Relaxed point defects in OsSi2 (Cmce)

Each is one defect in a periodic cell, named by the atoms that it adds and removes. Nearby atoms may have rearranged, and its site needn't be the most stable one. Unless it was free, the lattice is the bulk crystal's, which may come from another functional.

One interstitial He atom (HeOs24Si48), relaxed in r2SCAN with the lattice free:
73
Lattice="10.1813 0 0 -5.0907 4.0592 8.23 15.272 -12.178 0.0001" pbc="T T T"
Si 13.971 -9.907 0.458
Si 16.576 -9.907 0.458
Si 8.881 -5.854 0.464
Si 11.483 -5.854 0.464
Si 3.79 -1.795 0.461
Si 6.394 -1.795 0.461
Os 20.364 -9.64 1.494
Os 15.273 -5.58 1.494
Os 10.182 -1.524 1.494
Si 13.979 -7.683 1.838
Si 16.567 -7.683 1.838
Si 8.891 -3.63 1.839
Si 11.474 -3.63 1.839
Si 3.802 0.433 1.837
Si 6.381 0.433 1.837
Si 1.311 0.443 2.227
Si 8.873 0.443 2.227
Si 11.475 -7.684 2.254
Si 19.072 -7.684 2.254
Si 6.384 -3.626 2.255
Si 13.981 -3.626 2.255
Os 15.273 -9.632 2.59
Os 10.182 -5.582 2.599
Os 5.092 -1.523 2.598
Si 19.063 -9.912 3.629
Si 21.665 -9.912 3.629
Si 13.973 -5.852 3.628
Si 16.573 -5.852 3.628
Si 8.86 -1.821 3.625
Si 11.505 -1.821 3.625
Os 13.074 -8.098 4.102
Os 17.472 -8.098 4.102
Os 7.983 -4.052 4.105
Os 12.381 -4.052 4.105
He 0.001 0.014 4.104
Os 2.9 0.014 4.104
Os 7.284 0.014 4.104
Si 8.882 -6.297 4.58
Si 11.483 -6.297 4.58
Si 3.791 -2.238 4.579
Si 6.393 -2.238 4.579
Si -1.321 1.849 4.583
Si 1.324 1.849 4.583
Os 15.273 -6.568 5.609
Os 10.182 -2.518 5.618
Os 5.092 1.551 5.61
Si 11.474 -8.523 5.952
Si 19.072 -8.523 5.952
Si 6.384 -4.466 5.954
Si 13.981 -4.466 5.954
Si 1.311 -0.415 5.98
Si 8.873 -0.415 5.98
Si 13.982 -8.52 6.369
Si 16.565 -8.52 6.369
Si 8.888 -4.467 6.369
Si 11.477 -4.467 6.369
Si 3.802 -0.405 6.37
Si 6.381 -0.405 6.37
Os 10.182 -6.57 6.714
Os 5.092 -2.509 6.714
Os 0.001 1.553 6.713
Si 13.972 -6.295 7.744
Si 16.574 -6.295 7.744
Si 8.88 -2.243 7.75
Si 11.485 -2.243 7.75
Si 3.79 1.823 7.746
Si 6.394 1.823 7.746
Os 12.381 -8.104 8.212
Os 18.165 -8.104 8.212
Os 7.285 -4.045 8.219
Os 13.08 -4.045 8.219
Os 2.2 0.013 8.226
Os 7.984 0.013 8.226
